Relaxed structures: Cmcm ScGe2(001) on P-421c Pd4Se(100)

3 cells of ScGe2(001) on 3 of Pd4Se(100), with [1-10] along [011]; the film is strained by +3.0% and +0.1% in the plane and −0.8% along its normal. The learned potential PET-MAD placed the film on the substrate, for up to three pairs of terminations. DFT then relaxed up to 6 Å on each side of the interface, with the rest of the substrate held and the rest of the film rigid, and the same atoms of each slab alone.

The interface (42 Ge, 60 Pd, 21 Sc and 15 Se atoms), relaxed in r2SCAN+rVV10:
138
Lattice="5.255 5.6772 0 -10.5101 5.6772 0 0 0 38.4" pbc="T T F"
Se -2.592 2.848 6.567
Se -7.847 8.525 6.567
Se -2.592 8.525 6.567
Pd -6.606 4.776 7.416
Pd -1.351 4.776 7.416
Pd 3.904 4.776 7.416
Pd -0.713 1.968 7.832
Pd -5.968 7.645 7.832
Pd -0.713 7.645 7.832
Pd -8.551 6.666 8.018
Pd -3.296 6.666 8.018
Pd 1.959 6.666 8.018
Pd -3.912 3.781 8.389
Pd 1.343 3.781 8.389
Pd -3.912 9.458 8.389
Se -10.467 5.717 9.187
Se -5.212 5.717 9.187
Se 0.043 5.717 9.187
Pd -6.72 3.745 9.932
Pd -1.465 3.745 9.932
Pd -6.72 9.422 9.932
Pd -7.173 6.561 10.471
Pd -1.918 6.561 10.471
Pd 3.337 6.561 10.471
Pd 0.687 1.99 10.614
Pd -4.568 7.667 10.614
Pd 0.687 7.667 10.614
Pd -4.049 4.79 11.14
Pd 1.206 4.791 11.14
Pd -4.049 10.468 11.14
Se -2.627 2.839 11.848
Se 2.628 2.839 11.848
Se -2.627 8.516 11.848
Pd -6.473 4.797 12.522
Pd -1.218 4.797 12.522
Pd 4.037 4.797 12.522
Pd -0.674 1.958 13.066
Pd -5.929 7.636 13.066
Pd -0.674 7.636 13.066
Pd -8.557 6.557 13.258
Pd -3.302 6.557 13.258
Pd 1.953 6.557 13.258
Pd -3.893 9.361 13.734
Pd 1.426 3.739 13.792
Pd -3.844 3.709 13.878
Se -0.039 0.056 14.434
Se -5.255 5.705 14.476
Se -0.012 5.697 14.465
Pd -1.264 3.686 15.103
Pd -6.71 3.77 15.087
Pd -6.663 9.453 15.138
Pd 3.243 6.556 15.68
Pd -7.167 6.668 15.7
Pd 0.743 1.945 15.88
Pd -2.071 6.21 15.867
Pd -4.624 7.662 16.016
Pd 0.365 7.518 16.096
Pd -3.985 10.475 16.199
Pd 1.191 4.734 16.468
Se -2.868 2.947 16.66
Pd -4.451 4.848 16.7
Se -2.53 8.392 16.955
Se -7.747 8.619 17.174
Pd 4.131 5.047 17.793
Pd -6.949 4.946 17.88
Pd -0.909 2.228 18.096
Pd -9.124 6.484 18.349
Pd -0.695 5.516 18.394
Pd 1.924 6.556 18.503
Pd -4.195 9.403 18.628
Pd -3.285 6.7 18.673
Pd -0.403 8.348 18.699
Pd -2.975 3.974 18.901
Pd -6.083 7.284 19.073
Pd 1.254 3.546 19.228
Ge -5.027 5.112 19.526
Sc -0.503 0.442 20.227
Ge -0.974 3.621 20.214
Sc -7.609 4.254 20.447
Ge -1.454 6.882 20.355
Ge -8.145 7.361 20.393
Ge 2.047 5.316 20.629
Sc -3.967 2.344 20.681
Ge -5.126 8.884 20.712
Ge -1.766 2.108 22.249
Ge -5.376 4.141 22.185
Ge -3.312 7.893 22.25
Ge 3.712 4.241 22.325
Sc -2.567 5.084 22.276
Ge -8.966 5.868 22.259
Ge 0.197 6.025 22.327
Sc 0.961 3.224 22.375
Sc -6.091 6.943 22.371
Sc -3.998 2.412 24.12
Sc -7.489 4.254 24.121
Sc -0.479 0.503 24.189
Ge -1.121 3.563 24.189
Ge 2.016 5.208 24.246
Ge -4.617 5.46 24.179
Ge -1.485 7.063 24.195
Ge -8.16 7.307 24.182
Ge -4.955 8.939 24.207
Ge -1.919 2.039 26.037
Sc 0.951 3.201 26.037
Ge -5.422 3.932 26.037
Ge 3.727 4.196 26.037
Sc -2.552 5.093 26.037
Ge -8.925 5.824 26.037
Ge 0.223 6.088 26.037
Sc -6.056 6.985 26.037
Ge -3.28 7.981 26.037
Sc -0.495 0.477 27.891
Sc -3.998 2.37 27.891
Ge -1.108 3.574 27.896
Sc -7.502 4.262 27.891
Ge 1.989 5.167 27.856
Ge -4.611 5.467 27.896
Ge -1.515 7.06 27.856
Ge -8.114 7.359 27.896
Ge -5.018 8.952 27.856
Ge -1.887 2.092 29.78
Ge -5.391 3.985 29.78
Ge -8.894 5.877 29.78
Sc 0.928 3.161 29.856
Ge 3.689 4.145 29.905
Sc -2.575 5.053 29.856
Ge 0.186 6.038 29.905
Sc -6.079 6.945 29.856
Ge -3.317 7.93 29.905
Ge 2.07 5.346 31.502
Ge -1.433 7.238 31.502
Ge -4.936 9.13 31.502
Sc -0.447 0.562 31.639
Sc -3.95 2.454 31.639
Sc -7.453 4.347 31.639
Ge -1.24 3.296 31.863
Ge -4.744 5.189 31.863
Ge -8.247 7.081 31.863

The strained slab of Cmcm ScGe2(001) alone (42 Ge and 21 Sc atoms), relaxed in r2SCAN+rVV10:
63
Lattice="5.255 5.6772 0 -10.5101 5.6772 0 0 0 25.6" pbc="T T F"
Ge -1.287 3.266 7.033
Ge -4.79 5.158 7.033
Ge -8.293 7.051 7.032
Sc -0.462 0.58 7.181
Sc -3.965 2.473 7.181
Sc -7.468 4.365 7.181
Ge 2.019 5.307 7.285
Ge -1.484 7.2 7.286
Ge -4.988 9.092 7.285
Ge 3.668 4.19 8.909
Ge 0.165 6.082 8.909
Ge -3.339 7.974 8.909
Sc 0.905 3.172 8.988
Sc -2.598 5.064 8.988
Sc -6.101 6.957 8.988
Ge -1.927 2.06 9.08
Ge -5.43 3.952 9.08
Ge -8.933 5.845 9.08
Ge -1.129 3.572 10.922
Ge -4.633 5.464 10.922
Ge -8.136 7.356 10.922
Sc -0.497 0.492 10.963
Sc -4.001 2.384 10.963
Sc -7.504 4.277 10.963
Ge 2.015 5.15 10.988
Ge -1.488 7.042 10.988
Ge -4.992 8.935 10.988
Ge -1.933 2.044 12.797
Sc 0.937 3.205 12.797
Ge -5.436 3.936 12.797
Ge 3.713 4.2 12.797
Sc -2.566 5.097 12.797
Ge -8.939 5.828 12.797
Ge 0.21 6.093 12.797
Sc -6.07 6.99 12.797
Ge -3.294 7.985 12.797
Ge 1.975 5.172 14.616
Ge -1.529 7.064 14.616
Ge -5.032 8.956 14.616
Sc -0.509 0.481 14.651
Sc -4.012 2.374 14.651
Ge -1.122 3.578 14.656
Sc -7.516 4.266 14.651
Ge -4.625 5.471 14.656
Ge -8.128 7.363 14.656
Ge -1.901 2.096 16.54
Ge -5.404 3.989 16.54
Ge -8.908 5.881 16.54
Sc 0.914 3.165 16.616
Sc -2.589 5.057 16.616
Sc -6.092 6.95 16.616
Ge 3.675 4.15 16.665
Ge 0.172 6.042 16.665
Ge -3.331 7.934 16.665
Ge 2.056 5.35 18.262
Ge -1.447 7.242 18.262
Ge -4.95 9.134 18.262
Sc -0.46 0.566 18.399
Sc -3.964 2.458 18.399
Sc -7.467 4.351 18.399
Ge -1.254 3.301 18.623
Ge -4.757 5.193 18.623
Ge -8.261 7.085 18.623

The interface (42 Ge, 60 Pd, 21 Sc and 15 Se atoms), relaxed in r2SCAN+rVV10:
138
Lattice="5.255 5.6772 0 -10.5101 5.6772 0 0 0 38.4" pbc="T T F"
Pd -6.666 4.692 6.613
Pd -1.411 4.692 6.613
Pd 3.844 4.692 6.613
Pd -0.733 2.062 7.164
Pd -5.988 7.739 7.164
Pd -0.733 7.739 7.164
Pd -8.475 6.76 7.319
Pd -3.219 6.76 7.319
Pd 2.036 6.76 7.319
Pd -3.819 3.743 7.581
Pd 1.436 3.743 7.581
Pd -3.819 9.42 7.581
Se -10.436 5.673 8.198
Se -5.181 5.673 8.198
Se 0.074 5.673 8.198
Pd -6.738 3.767 9.126
Pd -1.483 3.767 9.126
Pd -6.738 9.444 9.126
Pd -7.104 6.561 9.655
Pd -1.849 6.561 9.655
Pd 3.406 6.561 9.655
Pd 0.714 1.993 9.768
Pd -4.541 7.67 9.768
Pd 0.714 7.67 9.768
Pd -4.07 4.824 10.28
Pd 1.185 4.824 10.28
Pd -4.07 10.501 10.28
Se -2.647 2.839 11.023
Se 2.608 2.839 11.023
Se -2.647 8.516 11.023
Pd -6.473 4.797 11.68
Pd -1.218 4.797 11.68
Pd 4.037 4.797 11.68
Pd -0.674 1.958 12.223
Pd -5.929 7.636 12.223
Pd -0.674 7.636 12.223
Pd -8.557 6.557 12.415
Pd -3.302 6.557 12.415
Pd 1.953 6.557 12.415
Pd -3.845 3.719 12.958
Pd 1.41 3.719 12.958
Pd -3.845 9.396 12.958
Se -5.285 5.693 13.606
Se 0.006 5.706 13.56
Se -5.255 11.341 13.579
Pd -6.668 3.801 14.35
Pd -1.366 3.766 14.298
Pd -6.664 9.391 14.324
Pd 3.305 6.506 14.829
Pd -1.91 6.667 14.765
Pd -7.21 6.609 14.904
Pd -4.523 7.61 15.038
Pd 0.66 1.911 15.087
Pd 0.717 7.683 15.093
Pd -3.868 4.811 15.524
Pd 1.169 4.798 15.55
Pd -3.996 10.427 15.552
Se -2.447 2.827 16.223
Se 2.642 2.932 16.299
Se -2.603 8.516 16.283
Pd 4.119 4.759 16.988
Pd -1.382 5.011 16.951
Se -5.446 5.12 17.355
Se 0.472 6.513 17.424
Pd -5.878 7.532 17.42
Se 0.393 0.911 17.456
Pd -7.872 5.409 17.821
Pd -3.183 6.833 18.117
Pd -2.189 1.324 18.324
Pd 1.645 4.486 18.277
Pd -1.034 8.525 18.44
Pd -3.612 3.886 18.503
Pd -4.529 9.46 18.845
Pd -0.965 3.834 19.346
Pd -7.867 7.715 19.31
Ge -5.498 7.396 19.977
Sc 3.863 4.723 20.12
Ge -2.576 5.496 20.112
Sc 0.542 6.566 20.18
Ge -8.774 5.606 20.291
Ge 1.147 3.519 20.451
Ge -5.212 3.796 20.47
Sc -2.789 8.4 20.48
Ge -1.954 1.941 20.605
Ge -0.065 0.89 22.067
Ge -5.088 8.777 22.137
Ge -7.121 4.822 22.169
Ge 1.978 5.079 22.207
Ge -1.519 6.74 22.175
Ge -3.682 2.809 22.267
Sc -4.421 5.8 22.272
Sc -7.839 7.63 22.274
Sc -0.886 3.846 22.37
Sc -2.94 8.469 24.019
Ge 1.244 3.547 24.106
Ge -5.479 3.78 24.144
Sc 4.07 4.69 24.067
Ge -2.322 5.403 24.123
Ge -8.956 5.671 24.122
Sc 0.555 6.55 24.131
Ge -5.788 7.343 24.114
Ge -1.947 1.865 24.186
Ge -0.144 0.974 25.97
Ge -3.647 2.867 25.97
Sc -0.872 3.862 25.969
Ge -7.151 4.759 25.97
Ge 1.998 5.023 25.97
Sc -4.375 5.754 25.969
Ge -1.505 6.916 25.97
Sc -7.878 7.647 25.969
Ge -5.008 8.808 25.97
Ge -1.909 1.895 27.789
Ge 1.187 3.489 27.829
Ge -5.413 3.788 27.789
Sc 4.078 4.693 27.824
Ge -2.316 5.381 27.829
Ge -8.916 5.68 27.789
Sc 0.575 6.585 27.824
Ge -5.82 7.273 27.829
Sc -2.929 8.478 27.824
Ge 1.967 4.971 29.713
Ge -1.537 6.863 29.713
Ge -5.04 8.755 29.713
Ge -0.106 1.025 29.838
Ge -3.61 2.917 29.838
Sc -0.849 3.902 29.789
Ge -7.113 4.81 29.838
Sc -4.352 5.794 29.789
Sc -7.855 7.687 29.789
Ge -1.991 1.717 31.435
Ge -5.494 3.61 31.435
Ge -8.998 5.502 31.435
Sc 4.029 4.609 31.572
Sc 0.526 6.501 31.572
Sc -2.977 8.393 31.572
Ge 1.32 3.766 31.796
Ge -2.184 5.659 31.796
Ge -5.687 7.551 31.796
